Relaxed structures from a DFT study of NH3 adsorbed on fluorinated monoclinic HfO2(-111), with 18.3 F per nm²

They can include metastable forms and reference structures, such as a clean host or a free molecule. Learned potentials proposed many of the starting structures, and made any amorphous part.

A slab (F48H3Hf36NO48), relaxed in r2SCAN+rVV10 with the first 48 atoms held:
136
Lattice="11.8704 0 0 -4.9449 11.0328 0 0 0 28" pbc="T T F"
F 9.338 1.95 5.002
F 3.736 5.632 5
F -1.868 9.308 5
F 6.496 1.331 5.55
F 0.893 5.012 5.549
F 7.156 8.689 5.55
F 2.478 2.905 5.79
F 8.741 6.584 5.793
F 3.136 10.257 5.793
F -0.059 2.375 5.91
F 6.208 6.051 5.912
F 0.603 9.726 5.913
F 7.902 3.656 6.112
F 2.297 7.333 6.113
F -3.308 11.009 6.113
F 10.588 0.273 6.436
F 4.982 3.952 6.436
F -0.624 7.63 6.437
O 4.238 0.622 6.831
Hf 9.644 2.478 6.787
O -1.368 4.301 6.831
Hf 4.039 6.155 6.787
O 4.898 7.978 6.832
Hf -1.566 9.832 6.787
Hf 6.326 0.195 7.047
Hf 0.721 3.875 7.045
Hf 6.986 7.552 7.046
Hf 3.796 2.488 7.232
Hf -1.809 6.166 7.234
Hf 4.457 9.844 7.234
F 8.348 0.873 7.5
F 2.743 4.551 7.499
F -2.862 8.229 7.502
Hf 0.484 0.349 7.714
Hf 6.749 4.027 7.713
Hf 1.143 7.705 7.713
F 1.806 2.053 7.871
O 5.873 2.157 7.941
F 8.072 5.729 7.873
O 0.267 5.835 7.941
F 2.467 9.407 7.875
O 6.533 9.512 7.942
O -0.677 2.062 8.205
O 5.588 5.74 8.205
O -0.017 9.419 8.206
O 8.494 3.226 8.455
O 2.889 6.904 8.455
O -2.716 10.583 8.455
O 3.813 2.915 9.184
O -1.791 6.589 9.173
O 4.473 10.273 9.167
O 6.598 0.207 9.493
O 1.008 3.889 9.508
O 7.264 7.555 9.477
O 0.212 0.255 9.816
O 6.475 3.929 9.822
O 0.877 7.604 9.816
Hf 5.49 1.984 10.13
Hf -0.113 5.657 10.108
Hf 6.17 9.326 10.083
O 4.865 7.779 10.247
O 4.209 0.416 10.282
Hf -0.285 2.326 10.298
O -1.403 4.101 10.259
Hf 5.978 5.994 10.291
Hf 0.369 9.669 10.29
O 9.643 1.686 10.547
Hf 8.531 3.468 10.513
O 4.028 5.366 10.544
Hf 2.932 7.156 10.492
O -1.578 9.039 10.516
Hf -2.684 10.816 10.506
Hf 8.351 0.129 10.71
Hf 2.775 3.79 10.749
Hf -2.847 7.483 10.724
O 1.77 1.845 10.986
O 8.032 5.528 10.978
O 2.419 9.204 10.991
O 7.257 1.905 11.342
O -3.973 9.252 11.328
O 1.645 5.585 11.366
O 5.091 10.201 11.628
O 4.417 2.835 11.701
O -1.157 6.551 11.654
O -0.22 2.652 12.343
O 6.017 6.297 12.333
O 0.389 9.886 12.351
O 8.883 3.716 12.624
O 3.276 7.387 12.595
O -2.345 11.01 12.589
O 3.039 10.962 12.843
F 0.142 0.09 12.915
O 2.386 3.617 12.919
F 6.417 3.772 12.921
O -3.243 7.314 12.858
Hf 1.491 1.757 13.057
Hf 7.746 5.457 13.058
F 0.81 7.388 13.118
Hf 2.137 9.119 13.09
F 5.57 1.199 13.342
F 6.162 8.601 13.323
F -0.109 5.011 13.428
Hf 2.018 5.61 13.587
Hf 5.096 10.643 13.564
Hf 7.607 1.915 13.725
Hf 4.511 3.29 13.734
Hf -1.22 6.986 13.657
Hf -3.677 9.309 13.72
O 9.702 1.5 13.854
O 4.061 5.194 13.864
Hf 4.869 7.028 14.029
O -1.623 8.885 13.955
Hf -0.744 10.675 14.016
Hf -1.375 3.35 14.063
F 3.297 1.687 14.211
F -2.419 5.476 14.378
F 3.925 9.149 14.366
F 0.399 2.183 14.691
F 6.591 5.795 14.679
F 1.012 9.565 14.7
F 2.717 7.066 14.878
F -2.93 10.788 14.91
F 6.067 2.81 14.985
F 8.474 3.304 14.967
F 6.415 10.261 15.013
F 7.575 0.714 15.214
F 1.617 4.721 15.231
F 8.016 8.153 15.221
F -0.261 6.809 15.305
F 4.504 0.239 15.808
F -1.036 3.834 15.855
F 5.138 7.416 15.859
N 3.852 3.395 15.997
H 2.877 3.64 16.159
H 4.039 2.488 16.422
H 4.413 4.076 16.502

A slab (F48H3Hf36NO48), relaxed in r2SCAN+rVV10 with the first 48 atoms held:
136
Lattice="11.8704 0 0 -4.9449 11.0328 0 0 0 28" pbc="T T F"
F 9.338 1.95 5.002
F 3.736 5.632 5
F -1.868 9.308 5
F 6.496 1.331 5.55
F 0.893 5.012 5.549
F 7.156 8.689 5.55
F 2.478 2.905 5.79
F 8.741 6.584 5.793
F 3.136 10.257 5.793
F -0.059 2.375 5.91
F 6.208 6.051 5.912
F 0.603 9.726 5.913
F 7.902 3.656 6.112
F 2.297 7.333 6.113
F -3.308 11.009 6.113
F 10.588 0.273 6.436
F 4.982 3.952 6.436
F -0.624 7.63 6.437
O 4.238 0.622 6.831
Hf 9.644 2.478 6.787
O -1.368 4.301 6.831
Hf 4.039 6.155 6.787
O 4.898 7.978 6.832
Hf -1.566 9.832 6.787
Hf 6.326 0.195 7.047
Hf 0.721 3.875 7.045
Hf 6.986 7.552 7.046
Hf 3.796 2.488 7.232
Hf -1.809 6.166 7.234
Hf 4.457 9.844 7.234
F 8.348 0.873 7.5
F 2.743 4.551 7.499
F -2.862 8.229 7.502
Hf 0.484 0.349 7.714
Hf 6.749 4.027 7.713
Hf 1.143 7.705 7.713
F 1.806 2.053 7.871
O 5.873 2.157 7.941
F 8.072 5.729 7.873
O 0.267 5.835 7.941
F 2.467 9.407 7.875
O 6.533 9.512 7.942
O -0.677 2.062 8.205
O 5.588 5.74 8.205
O -0.017 9.419 8.206
O 8.494 3.226 8.455
O 2.889 6.904 8.455
O -2.716 10.583 8.455
O 3.81 2.873 9.177
O -1.808 6.587 9.175
O 4.463 10.238 9.203
O 6.628 0.195 9.539
O 0.997 3.877 9.473
O 7.239 7.59 9.51
O 0.208 0.248 9.823
O 6.475 3.909 9.812
O 0.861 7.589 9.808
Hf 5.522 1.956 10.087
Hf -0.137 5.664 10.116
O -1.393 4.092 10.244
Hf 6.134 9.343 10.161
O 4.232 0.408 10.305
Hf -0.296 2.308 10.271
Hf 5.958 5.987 10.289
O 4.854 7.765 10.329
Hf 0.374 9.647 10.303
O 9.623 1.694 10.415
Hf 8.543 3.482 10.509
O 3.988 5.332 10.475
Hf 2.912 7.119 10.487
O -1.597 9.04 10.479
Hf -2.679 10.815 10.508
Hf 2.733 3.779 10.695
Hf -2.862 7.493 10.729
Hf 8.398 0.122 10.787
O 7.982 5.555 10.938
O 1.768 1.847 10.992
O 2.42 9.135 11.005
O 7.26 1.92 11.385
O 1.589 5.548 11.362
O -3.968 9.288 11.383
O 4.478 2.884 11.642
O -1.172 6.56 11.673
O 5.073 10.226 11.758
O -0.22 2.583 12.346
O 5.896 6.079 12.34
O 0.314 9.688 12.361
O 2.675 0.061 12.579
O 9.032 3.963 12.564
O 3.211 7.205 12.603
O 8.576 7.284 12.845
O 2.827 10.842 12.831
O 2.427 3.606 12.857
F 0.096 0.122 13.048
O 9.376 1.582 13.043
F 6.507 3.653 13.03
Hf 7.712 5.456 13.044
Hf 1.512 1.723 13.093
Hf 2.091 8.971 13.087
F 5.451 1.084 13.216
F 0.74 7.273 13.294
F 6.173 8.378 13.256
F -0.207 4.944 13.525
Hf 7.454 1.738 13.627
Hf 4.492 3.249 13.573
Hf 2.011 5.544 13.612
Hf -1.327 6.913 13.703
Hf -3.819 9.236 13.781
Hf 4.953 10.825 13.767
Hf 10.434 3.149 13.927
O -1.723 8.834 13.979
Hf -0.804 10.581 14.005
O 4.027 5.082 14.08
Hf 4.836 6.959 14.077
F 3.947 9.067 14.235
F 3.295 1.816 14.374
F 9.284 5.502 14.522
F 0.657 2.583 14.673
F 6.569 5.783 14.695
F 1.049 9.608 14.7
F -3.049 10.836 14.832
F 8.447 3.066 14.866
F 2.704 7.087 14.876
F 10.575 1.344 15.042
F 5.851 2.575 14.987
F 6.367 9.977 14.984
F 8.193 0.477 15.072
F 1.595 4.83 15.328
F 8.021 8.045 15.262
F -0.503 6.753 15.448
F 4.377 0.057 15.82
F 5.128 7.446 15.876
N -1.094 3.912 16.079
H -0.457 4.711 16.107
H -0.658 3.168 16.615
H 9.923 4.186 16.555
